Relaxed surfaces of YCu3O4 (Pm-3n)

Miller indices refer to the conventional cell with roughly a = 5.6 Å. A slab's termination, or an adsorbate's site, needn't be the most stable one. Unless it was free, the lattice is the bulk crystal's, which may come from another functional.

A (110) slab (36 Cu, 48 O and 12 Y atoms), relaxed in RPBE with the first 50 atoms held:
96
Lattice="8.0716 0 0 0 11.415 0 0 0 27.4074" pbc="T T F"
O 3.605 3.679 5.985
Cu 2.128 2.633 6.282
O 0.72 1.535 6.523
Cu 2.868 5.218 6.703
O 6.894 3.981 6.962
O 5.984 0.948 7.24
O 2.037 6.775 7.29
Y 5.069 2.912 7.396
O 6.085 6.967 7.368
Y 7.943 5.77 7.526
O 5.746 9.714 7.473
O 1.935 9.914 7.499
Y 7.951 11.242 7.469
Y 3.672 8.576 7.597
Cu 0.114 2.798 7.935
Cu 4.949 11.263 8.346
Cu 5.024 5.772 8.391
Cu 6.847 8.448 8.437
O 0.178 1.303 9.346
Cu 2.152 1.45 9.304
O 4.106 1.4 9.318
Cu 2.167 4.199 9.269
O 4.171 4.283 9.309
O 0.19 4.257 9.355
Cu 1.954 7.009 9.412
O 8.037 7.13 9.446
Cu 1.912 10.028 9.445
O 3.915 7.236 9.483
O 7.938 9.899 9.459
O 3.95 10.033 9.488
Cu 7.063 0 10.436
Cu 5.045 2.854 10.436
Cu 7.063 5.707 10.436
Cu 5.045 8.561 10.436
Y 4.036 0 11.445
O 2.018 1.427 11.445
O 6.054 1.427 11.445
Y 0 2.854 11.445
O 2.018 4.281 11.445
O 6.054 4.281 11.445
Y 4.036 5.707 11.445
O 2.018 7.134 11.445
O 6.054 7.134 11.445
Y 0 8.561 11.445
O 2.018 9.988 11.445
O 6.054 9.988 11.445
Cu 1.009 0 12.454
Cu 3.027 2.854 12.454
Cu 1.009 5.707 12.454
Cu 3.027 8.561 12.454
O 4.074 1.416 13.432
O 8.049 1.462 13.405
O 4.066 4.289 13.438
O 8.044 4.264 13.44
O 4.038 7.091 13.387
O 8.051 7.147 13.434
O 0 9.95 13.419
O 4.058 10.016 13.375
Cu 6.072 1.427 13.512
Cu 6.063 4.269 13.512
Cu 6.044 7.09 13.471
Cu 6.066 10.032 13.478
Cu 1.02 2.839 14.368
Cu 2.987 5.72 14.376
Cu 1.059 8.56 14.371
Cu 3.01 11.38 14.357
O 2.05 1.409 15.253
O 2.022 4.26 15.287
O 1.954 7.117 15.323
O 2.025 9.97 15.316
Y 4.016 2.834 15.484
O 6.055 6.969 15.457
O 6.045 10.145 15.461
O 6 1.471 15.595
O 6.032 4.228 15.602
Y 8.043 5.813 15.579
Y 4.295 8.555 15.717
Y 8.054 11.306 15.717
Cu 7.11 2.844 16.539
Cu 4.989 0.025 16.554
Cu 4.991 5.663 16.55
O 0.1 1.509 17.267
O 4.044 7.088 17.349
O 3.887 1.404 17.417
Cu 1.963 1.474 17.432
O 0.075 4.22 17.361
Cu 2.015 4.212 17.442
O 3.939 4.259 17.412
O 4.106 9.996 17.373
Cu 2.289 10.23 17.532
Cu 2.22 6.923 17.571
O 0.299 6.87 17.71
O 0.445 10.42 17.701
Cu 0.249 8.662 17.92
Cu 3.968 2.831 18.65
Cu 0.229 5.372 18.873

A (211) slab with CO added as an adsorbate (1 C, 48 Cu, 65 O and 16 Y atoms), relaxed in RPBE with the first 88 atoms held:
130
Lattice="8.0716 0 0 0 19.7713 0 0 0 24.6203" pbc="T T F"
O 6.134 2.311 6.583
O 1.938 7.254 6.583
O 6.134 12.196 6.583
O 1.938 17.139 6.583
Cu 4.973 0.875 6.988
Cu 3.099 5.818 6.988
Cu 4.973 10.761 6.988
Cu 3.099 15.703 6.988
Cu 5.999 4.096 7.432
Cu 2.073 9.038 7.432
Cu 5.999 13.981 7.432
Cu 2.073 18.924 7.432
O 4.005 4.228 7.59
O 8.004 4.151 7.612
O 0.067 9.094 7.612
O 4.067 9.171 7.59
O 8.004 14.037 7.612
O 4.005 14.114 7.59
O 0.067 18.98 7.612
O 4.067 19.057 7.59
Y 7.899 1.631 7.713
Y 0.173 6.574 7.713
Y 7.899 11.516 7.713
Y 0.173 16.459 7.713
Cu 3.117 2.538 7.944
Cu 4.955 7.481 7.944
Cu 3.117 12.424 7.944
Cu 4.955 17.367 7.944
O 2.074 0.968 8.394
O 5.997 5.911 8.394
O 2.074 10.854 8.394
O 5.997 15.797 8.394
O 6.088 0.784 8.891
O 1.983 5.727 8.891
O 6.088 10.67 8.891
O 1.983 15.613 8.891
Cu 1.009 4.119 9.313
Cu 7.063 9.062 9.313
Cu 1.009 14.005 9.313
Cu 7.063 18.948 9.313
Y 4.036 0 9.895
O 0 2.471 9.895
O 4.036 2.471 9.895
Cu 6.054 2.471 9.895
Y 4.036 4.943 9.895
O 0 7.414 9.895
Cu 2.018 7.414 9.895
O 4.036 7.414 9.895
Y 4.036 9.886 9.895
O 0 12.357 9.895
O 4.036 12.357 9.895
Cu 6.054 12.357 9.895
Y 4.036 14.828 9.895
O 0 17.3 9.895
Cu 2.018 17.3 9.895
O 4.036 17.3 9.895
Cu 1.009 0.824 10.478
Cu 7.063 5.767 10.478
Cu 1.009 10.709 10.478
Cu 7.063 15.652 10.478
O 2.018 4.119 11.06
O 6.054 4.119 11.06
O 2.018 9.062 11.06
O 6.054 9.062 11.06
O 2.018 14.005 11.06
O 6.054 14.005 11.06
O 2.018 18.948 11.06
O 6.054 18.948 11.06
Cu 3.027 2.471 11.643
Cu 5.045 7.414 11.643
Cu 3.027 12.357 11.643
Cu 5.045 17.3 11.643
O 0 0.824 12.225
O 4.036 0.824 12.225
Cu 6.054 0.824 12.225
Y 0 3.295 12.225
O 0 5.767 12.225
Cu 2.018 5.767 12.225
O 4.036 5.767 12.225
Y 0 8.238 12.225
O 0 10.709 12.225
O 4.036 10.709 12.225
Cu 6.054 10.709 12.225
Y 0 13.181 12.225
O 0 15.652 12.225
Cu 2.018 15.652 12.225
O 4.036 15.652 12.225
Y 0 18.124 12.225
Cu 5.013 4.142 12.796
Cu 3.047 9.11 12.829
Cu 5.001 14.033 12.805
Cu 3.077 18.972 12.806
O 6.004 2.529 13.214
O 5.997 12.421 13.216
O 2.082 17.36 13.221
O 2.066 7.483 13.264
O 6.075 7.364 13.512
O 2.014 2.306 13.699
O 1.97 12.233 13.711
O 6.114 17.157 13.735
Cu 0.954 0.747 14.157
Cu 7.217 5.737 14.166
Cu 0.919 10.665 14.154
Cu 7.16 15.593 14.185
Y 4.244 1.674 14.416
Y 3.87 6.664 14.397
Y 4.224 11.581 14.419
Y 3.859 16.511 14.416
O 0.025 3.943 14.493
O 4.008 4.077 14.5
O 0.04 8.987 14.499
O 4.114 9.079 14.531
O 8.051 13.906 14.533
O 3.961 13.999 14.525
O 0.042 18.839 14.523
O 4.129 18.928 14.521
Cu 6.114 9.136 14.631
Cu 2.018 4.118 14.669
Cu 1.964 14.042 14.689
Cu 6.127 18.966 14.693
Cu 7.186 2.38 15.12
Cu 7.151 12.325 15.143
Cu 0.938 17.255 15.136
Cu 0.9 7.294 15.162
O 6.008 0.971 15.54
O 2.197 5.896 15.545
O 5.988 10.902 15.546
O 2.095 15.825 15.545
C 7.418 6.389 16.028
O 7.041 6.228 17.122

A (211) slab with CO added as an adsorbate (1 C, 48 Cu, 65 O and 16 Y atoms), relaxed in RPBE with the first 88 atoms held:
130
Lattice="8.0716 0 0 0 19.7713 0 0 0 24.6203" pbc="T T F"
O 6.134 2.311 6.583
O 1.938 7.254 6.583
O 6.134 12.196 6.583
O 1.938 17.139 6.583
Cu 4.973 0.875 6.988
Cu 3.099 5.818 6.988
Cu 4.973 10.761 6.988
Cu 3.099 15.703 6.988
Cu 5.999 4.096 7.432
Cu 2.073 9.038 7.432
Cu 5.999 13.981 7.432
Cu 2.073 18.924 7.432
O 4.005 4.228 7.59
O 8.004 4.151 7.612
O 0.067 9.094 7.612
O 4.067 9.171 7.59
O 8.004 14.037 7.612
O 4.005 14.114 7.59
O 0.067 18.98 7.612
O 4.067 19.057 7.59
Y 7.899 1.631 7.713
Y 0.173 6.574 7.713
Y 7.899 11.516 7.713
Y 0.173 16.459 7.713
Cu 3.117 2.538 7.944
Cu 4.955 7.481 7.944
Cu 3.117 12.424 7.944
Cu 4.955 17.367 7.944
O 2.074 0.968 8.394
O 5.997 5.911 8.394
O 2.074 10.854 8.394
O 5.997 15.797 8.394
O 6.088 0.784 8.891
O 1.983 5.727 8.891
O 6.088 10.67 8.891
O 1.983 15.613 8.891
Cu 1.009 4.119 9.313
Cu 7.063 9.062 9.313
Cu 1.009 14.005 9.313
Cu 7.063 18.948 9.313
Y 4.036 0 9.895
O 0 2.471 9.895
O 4.036 2.471 9.895
Cu 6.054 2.471 9.895
Y 4.036 4.943 9.895
O 0 7.414 9.895
Cu 2.018 7.414 9.895
O 4.036 7.414 9.895
Y 4.036 9.886 9.895
O 0 12.357 9.895
O 4.036 12.357 9.895
Cu 6.054 12.357 9.895
Y 4.036 14.828 9.895
O 0 17.3 9.895
Cu 2.018 17.3 9.895
O 4.036 17.3 9.895
Cu 1.009 0.824 10.478
Cu 7.063 5.767 10.478
Cu 1.009 10.709 10.478
Cu 7.063 15.652 10.478
O 2.018 4.119 11.06
O 6.054 4.119 11.06
O 2.018 9.062 11.06
O 6.054 9.062 11.06
O 2.018 14.005 11.06
O 6.054 14.005 11.06
O 2.018 18.948 11.06
O 6.054 18.948 11.06
Cu 3.027 2.471 11.643
Cu 5.045 7.414 11.643
Cu 3.027 12.357 11.643
Cu 5.045 17.3 11.643
O 0 0.824 12.225
O 4.036 0.824 12.225
Cu 6.054 0.824 12.225
Y 0 3.295 12.225
O 0 5.767 12.225
Cu 2.018 5.767 12.225
O 4.036 5.767 12.225
Y 0 8.238 12.225
O 0 10.709 12.225
O 4.036 10.709 12.225
Cu 6.054 10.709 12.225
Y 0 13.181 12.225
O 0 15.652 12.225
Cu 2.018 15.652 12.225
O 4.036 15.652 12.225
Y 0 18.124 12.225
Cu 5.016 4.137 12.793
Cu 3.04 9.093 12.819
Cu 4.999 14.033 12.806
Cu 3.074 18.967 12.807
O 6.021 2.524 13.209
O 2.055 7.457 13.211
O 5.987 12.417 13.219
O 2.076 17.356 13.22
O 1.963 2.295 13.674
O 1.931 12.227 13.744
O 6.102 17.159 13.719
O 6.043 7.246 13.786
Cu 0.806 10.705 14.139
Cu 0.92 0.743 14.16
Cu 7.129 5.686 14.186
Cu 7.137 15.593 14.178
Y 4.243 1.648 14.407
Y 3.778 6.723 14.414
O 7.936 9.112 14.374
Y 4.178 11.593 14.404
Y 3.846 16.506 14.416
O 0.003 4.009 14.548
O 3.998 3.978 14.461
O 8.015 13.908 14.542
O 3.939 13.994 14.518
O 0.028 18.831 14.529
O 4.121 18.916 14.528
O 4.064 9.068 14.557
Cu 2.038 4.028 14.677
Cu 6.054 9.135 14.652
Cu 1.935 14.044 14.706
Cu 6.118 18.962 14.693
Cu 7.163 2.416 15.138
Cu 7.088 12.334 15.146
Cu 0.924 17.252 15.144
O 6.008 0.98 15.538
O 5.92 10.909 15.563
O 2.084 15.826 15.555
O 2.292 5.699 15.69
Cu 0.755 6.216 16.466
C 7.429 6.75 17.416
O 6.514 7.087 18.028

A (211) slab with CO added as an adsorbate (1 C, 48 Cu, 65 O and 16 Y atoms), relaxed in RPBE with the first 88 atoms held:
130
Lattice="8.0716 0 0 0 19.7713 0 0 0 24.6203" pbc="T T F"
O 6.134 2.311 6.583
O 1.938 7.254 6.583
O 6.134 12.196 6.583
O 1.938 17.139 6.583
Cu 4.973 0.875 6.988
Cu 3.099 5.818 6.988
Cu 4.973 10.761 6.988
Cu 3.099 15.703 6.988
Cu 5.999 4.096 7.432
Cu 2.073 9.038 7.432
Cu 5.999 13.981 7.432
Cu 2.073 18.924 7.432
O 4.005 4.228 7.59
O 8.004 4.151 7.612
O 0.067 9.094 7.612
O 4.067 9.171 7.59
O 8.004 14.037 7.612
O 4.005 14.114 7.59
O 0.067 18.98 7.612
O 4.067 19.057 7.59
Y 7.899 1.631 7.713
Y 0.173 6.574 7.713
Y 7.899 11.516 7.713
Y 0.173 16.459 7.713
Cu 3.117 2.538 7.944
Cu 4.955 7.481 7.944
Cu 3.117 12.424 7.944
Cu 4.955 17.367 7.944
O 2.074 0.968 8.394
O 5.997 5.911 8.394
O 2.074 10.854 8.394
O 5.997 15.797 8.394
O 6.088 0.784 8.891
O 1.983 5.727 8.891
O 6.088 10.67 8.891
O 1.983 15.613 8.891
Cu 1.009 4.119 9.313
Cu 7.063 9.062 9.313
Cu 1.009 14.005 9.313
Cu 7.063 18.948 9.313
Y 4.036 0 9.895
O 0 2.471 9.895
O 4.036 2.471 9.895
Cu 6.054 2.471 9.895
Y 4.036 4.943 9.895
O 0 7.414 9.895
Cu 2.018 7.414 9.895
O 4.036 7.414 9.895
Y 4.036 9.886 9.895
O 0 12.357 9.895
O 4.036 12.357 9.895
Cu 6.054 12.357 9.895
Y 4.036 14.828 9.895
O 0 17.3 9.895
Cu 2.018 17.3 9.895
O 4.036 17.3 9.895
Cu 1.009 0.824 10.478
Cu 7.063 5.767 10.478
Cu 1.009 10.709 10.478
Cu 7.063 15.652 10.478
O 2.018 4.119 11.06
O 6.054 4.119 11.06
O 2.018 9.062 11.06
O 6.054 9.062 11.06
O 2.018 14.005 11.06
O 6.054 14.005 11.06
O 2.018 18.948 11.06
O 6.054 18.948 11.06
Cu 3.027 2.471 11.643
Cu 5.045 7.414 11.643
Cu 3.027 12.357 11.643
Cu 5.045 17.3 11.643
O 0 0.824 12.225
O 4.036 0.824 12.225
Cu 6.054 0.824 12.225
Y 0 3.295 12.225
O 0 5.767 12.225
Cu 2.018 5.767 12.225
O 4.036 5.767 12.225
Y 0 8.238 12.225
O 0 10.709 12.225
O 4.036 10.709 12.225
Cu 6.054 10.709 12.225
Y 0 13.181 12.225
O 0 15.652 12.225
Cu 2.018 15.652 12.225
O 4.036 15.652 12.225
Y 0 18.124 12.225
Cu 4.996 4.144 12.803
Cu 3.102 9.095 12.838
Cu 5.02 14.026 12.838
Cu 3.064 18.98 12.806
O 5.986 2.531 13.224
O 2.108 7.491 13.244
O 2.073 17.362 13.216
O 5.999 12.361 13.322
O 6.048 7.241 13.58
O 1.955 2.339 13.735
O 6.095 17.218 13.679
O 1.952 12.194 13.824
Cu 7.111 5.694 14.13
Cu 0.911 0.776 14.186
Cu 0.898 10.622 14.206
Cu 7.144 15.679 14.153
Y 4.207 1.682 14.416
Y 3.833 6.569 14.424
Y 4.086 11.623 14.365
Y 3.849 16.539 14.413
O 8.017 4.02 14.525
O 3.935 4.132 14.521
O 8.045 8.934 14.547
O 3.95 14.007 14.537
O 8.07 14.03 14.498
O 0.022 18.864 14.536
O 4.104 18.958 14.526
Cu 1.931 4.15 14.697
O 4.199 9.169 14.651
Cu 1.966 14.103 14.746
Cu 6.106 19.008 14.69
Cu 6.106 8.951 14.756
Cu 7.123 2.44 15.138
Cu 0.882 7.343 15.17
Cu 0.935 17.304 15.169
Cu 7.043 12.691 15.293
O 2.056 5.926 15.55
O 5.966 1.012 15.558
O 2.114 15.893 15.588
O 5.787 11.411 16.142
C 6.127 10.161 16.34
O 6.409 9.558 17.347

A (110) slab with CO added as an adsorbate (1 C, 36 Cu, 49 O and 12 Y atoms), relaxed in RPBE with the first 50 atoms held:
98
Lattice="8.0716 0 0 0 11.415 0 0 0 27.4074" pbc="T T F"
O 3.605 3.679 5.985
Cu 2.128 2.633 6.282
O 0.72 1.535 6.523
Cu 2.868 5.218 6.703
O 6.894 3.981 6.962
O 5.984 0.948 7.24
O 2.037 6.775 7.29
Y 5.069 2.912 7.396
O 6.085 6.967 7.368
Y 7.943 5.77 7.526
O 5.746 9.714 7.473
O 1.935 9.914 7.499
Y 7.951 11.242 7.469
Y 3.672 8.576 7.597
Cu 0.114 2.798 7.935
Cu 4.949 11.263 8.346
Cu 5.024 5.772 8.391
Cu 6.847 8.448 8.437
O 0.178 1.303 9.346
Cu 2.152 1.45 9.304
O 4.106 1.4 9.318
Cu 2.167 4.199 9.269
O 4.171 4.283 9.309
O 0.19 4.257 9.355
Cu 1.954 7.009 9.412
O 8.037 7.13 9.446
Cu 1.912 10.028 9.445
O 3.915 7.236 9.483
O 7.938 9.899 9.459
O 3.95 10.033 9.488
Cu 7.063 0 10.436
Cu 5.045 2.854 10.436
Cu 7.063 5.707 10.436
Cu 5.045 8.561 10.436
Y 4.036 0 11.445
O 2.018 1.427 11.445
O 6.054 1.427 11.445
Y 0 2.854 11.445
O 2.018 4.281 11.445
O 6.054 4.281 11.445
Y 4.036 5.707 11.445
O 2.018 7.134 11.445
O 6.054 7.134 11.445
Y 0 8.561 11.445
O 2.018 9.988 11.445
O 6.054 9.988 11.445
Cu 1.009 0 12.454
Cu 3.027 2.854 12.454
Cu 1.009 5.707 12.454
Cu 3.027 8.561 12.454
O 0.031 1.434 13.431
O 0.043 4.244 13.398
O 4.121 4.327 13.406
O 7.967 9.935 13.449
O 4.032 10.03 13.399
O 4.109 1.435 13.471
Cu 6.128 1.365 13.523
Cu 6.124 4.275 13.475
O 4.079 7.139 13.517
Cu 6.029 7.123 13.532
Cu 6.001 9.958 13.537
O 7.962 7.091 13.586
Cu 3.025 0.032 14.393
Cu 1.114 2.816 14.391
Cu 3.069 5.727 14.454
Cu 0.932 8.558 14.471
O 2.131 4.27 15.323
O 1.954 10.058 15.268
O 2.127 1.425 15.372
Y 4.186 2.881 15.371
O 6.194 4.12 15.458
Y 0.196 5.554 15.527
O 1.98 7.126 15.473
Y 3.806 8.642 15.451
O 6.117 1.359 15.622
O 5.713 9.941 15.641
Y 0.053 11.375 15.732
O 5.204 7.218 16.448
Cu 7.222 2.81 16.563
Cu 6.572 8.551 16.794
Cu 5.089 0.141 16.856
O 7.765 7.107 17.32
O 0.254 1.474 17.354
Cu 2.079 1.824 17.42
O 4.002 1.95 17.423
O 7.62 10.006 17.378
O 8.069 4.36 17.493
Cu 1.423 7.828 17.56
Cu 4.365 6.197 17.747
O 3.104 8.829 17.721
Cu 6.688 5.58 18.062
Cu 1.696 4.659 18.23
Cu 3.943 3.532 18.391
O 4.402 10.529 18.429
C 3.331 9.855 18.564
Cu 0.773 9.953 18.7
O 3.359 5.195 18.933
O 2.468 10.117 19.495

A (110) slab with CO added as an adsorbate (1 C, 36 Cu, 49 O and 12 Y atoms), relaxed in RPBE with the first 50 atoms held:
98
Lattice="8.0716 0 0 0 11.415 0 0 0 27.4074" pbc="T T F"
O 3.605 3.679 5.985
Cu 2.128 2.633 6.282
O 0.72 1.535 6.523
Cu 2.868 5.218 6.703
O 6.894 3.981 6.962
O 5.984 0.948 7.24
O 2.037 6.775 7.29
Y 5.069 2.912 7.396
O 6.085 6.967 7.368
Y 7.943 5.77 7.526
O 5.746 9.714 7.473
O 1.935 9.914 7.499
Y 7.951 11.242 7.469
Y 3.672 8.576 7.597
Cu 0.114 2.798 7.935
Cu 4.949 11.263 8.346
Cu 5.024 5.772 8.391
Cu 6.847 8.448 8.437
O 0.178 1.303 9.346
Cu 2.152 1.45 9.304
O 4.106 1.4 9.318
Cu 2.167 4.199 9.269
O 4.171 4.283 9.309
O 0.19 4.257 9.355
Cu 1.954 7.009 9.412
O 8.037 7.13 9.446
Cu 1.912 10.028 9.445
O 3.915 7.236 9.483
O 7.938 9.899 9.459
O 3.95 10.033 9.488
Cu 7.063 0 10.436
Cu 5.045 2.854 10.436
Cu 7.063 5.707 10.436
Cu 5.045 8.561 10.436
Y 4.036 0 11.445
O 2.018 1.427 11.445
O 6.054 1.427 11.445
Y 0 2.854 11.445
O 2.018 4.281 11.445
O 6.054 4.281 11.445
Y 4.036 5.707 11.445
O 2.018 7.134 11.445
O 6.054 7.134 11.445
Y 0 8.561 11.445
O 2.018 9.988 11.445
O 6.054 9.988 11.445
Cu 1.009 0 12.454
Cu 3.027 2.854 12.454
Cu 1.009 5.707 12.454
Cu 3.027 8.561 12.454
O 4.075 1.432 13.444
O 8.042 1.452 13.426
O 4.075 4.282 13.445
O 8.038 4.252 13.435
O 4.071 7.089 13.411
O 8.033 7.14 13.423
O 4.068 10.027 13.403
O 8.039 9.96 13.403
Cu 6.061 1.421 13.531
Cu 6.057 4.273 13.524
Cu 6.05 7.139 13.509
Cu 6.053 9.988 13.512
Cu 1.02 8.571 14.345
Cu 1.028 2.837 14.376
Cu 3.011 5.71 14.367
Cu 3.017 11.408 14.358
O 2.05 1.417 15.284
O 2.026 4.271 15.29
O 1.994 7.143 15.253
O 2.016 9.987 15.253
Y 4.031 2.843 15.538
Y 0.001 5.711 15.536
O 5.989 1.42 15.643
O 6.036 4.28 15.646
O 6.11 7.142 15.613
O 6.066 9.977 15.607
Y 8.01 0.009 15.692
Y 4.089 8.553 15.67
Cu 4.967 5.715 16.624
Cu 7.207 8.551 16.613
Cu 4.911 11.391 16.625
Cu 7.134 2.878 16.651
O 3.913 7.119 17.346
O 3.87 9.976 17.349
O 0.11 1.455 17.361
O 0.114 4.384 17.429
O 0.167 7.057 17.413
O 0.163 9.973 17.356
Cu 2.016 9.976 17.397
Cu 1.957 1.449 17.489
O 3.864 1.418 17.461
Cu 2.006 4.33 17.529
O 3.913 4.276 17.46
Cu 2.063 7.076 17.461
Cu 3.961 2.843 18.688
Cu 7.803 5.745 18.82
C 7.27 5.773 20.523
O 6.935 5.791 21.624

A (110) slab with CO added as an adsorbate (1 C, 36 Cu, 49 O and 12 Y atoms), relaxed in RPBE with the first 50 atoms held:
98
Lattice="8.0716 0 0 0 11.415 0 0 0 27.4074" pbc="T T F"
O 3.605 3.679 5.985
Cu 2.128 2.633 6.282
O 0.72 1.535 6.523
Cu 2.868 5.218 6.703
O 6.894 3.981 6.962
O 5.984 0.948 7.24
O 2.037 6.775 7.29
Y 5.069 2.912 7.396
O 6.085 6.967 7.368
Y 7.943 5.77 7.526
O 5.746 9.714 7.473
O 1.935 9.914 7.499
Y 7.951 11.242 7.469
Y 3.672 8.576 7.597
Cu 0.114 2.798 7.935
Cu 4.949 11.263 8.346
Cu 5.024 5.772 8.391
Cu 6.847 8.448 8.437
O 0.178 1.303 9.346
Cu 2.152 1.45 9.304
O 4.106 1.4 9.318
Cu 2.167 4.199 9.269
O 4.171 4.283 9.309
O 0.19 4.257 9.355
Cu 1.954 7.009 9.412
O 8.037 7.13 9.446
Cu 1.912 10.028 9.445
O 3.915 7.236 9.483
O 7.938 9.899 9.459
O 3.95 10.033 9.488
Cu 7.063 0 10.436
Cu 5.045 2.854 10.436
Cu 7.063 5.707 10.436
Cu 5.045 8.561 10.436
Y 4.036 0 11.445
O 2.018 1.427 11.445
O 6.054 1.427 11.445
Y 0 2.854 11.445
O 2.018 4.281 11.445
O 6.054 4.281 11.445
Y 4.036 5.707 11.445
O 2.018 7.134 11.445
O 6.054 7.134 11.445
Y 0 8.561 11.445
O 2.018 9.988 11.445
O 6.054 9.988 11.445
Cu 1.009 0 12.454
Cu 3.027 2.854 12.454
Cu 1.009 5.707 12.454
Cu 3.027 8.561 12.454
O 8.018 1.438 13.358
O 8.032 4.258 13.365
O 4.073 7.082 13.407
O 8.035 7.143 13.449
O 4.072 10.039 13.382
O 4.038 1.449 13.54
Cu 6.04 1.388 13.534
O 4.038 4.263 13.502
Cu 6.039 4.297 13.501
Cu 6.031 7.167 13.52
Cu 6.026 9.951 13.526
O 8.041 9.965 13.466
Cu 1.075 8.547 14.344
Cu 0.866 2.817 14.44
Cu 3.008 5.697 14.417
Cu 3.012 11.388 14.409
O 2.047 7.161 15.291
O 2.097 9.913 15.262
O 1.854 1.353 15.405
O 1.857 4.271 15.389
Y 0.109 5.825 15.409
Y 0.088 11.197 15.54
Y 3.557 2.823 15.613
O 6.285 4.589 15.553
O 6.05 9.853 15.634
O 6.274 1.018 15.668
O 6.108 7.192 15.666
Cu 6.501 2.807 15.809
Y 4.071 8.496 15.766
Cu 5.108 5.728 16.651
Cu 7.22 8.496 16.698
Cu 5.02 11.279 16.66
O 4.3 4.152 17.416
O 3.933 7.006 17.41
O 0.201 9.987 17.36
O 3.905 9.956 17.429
O 4.144 1.423 17.482
O 0.186 6.807 17.487
Cu 2.057 10.003 17.513
Cu 2.099 6.845 17.577
Cu 2.422 1.456 18.242
Cu 5.473 2.609 18.237
Cu 2.795 4.154 18.468
Cu 7.488 5.42 18.46
O 0.58 1.858 18.725
C 0.298 3.065 19.034
O 7.108 3.516 18.973
O 1.167 3.965 19.404
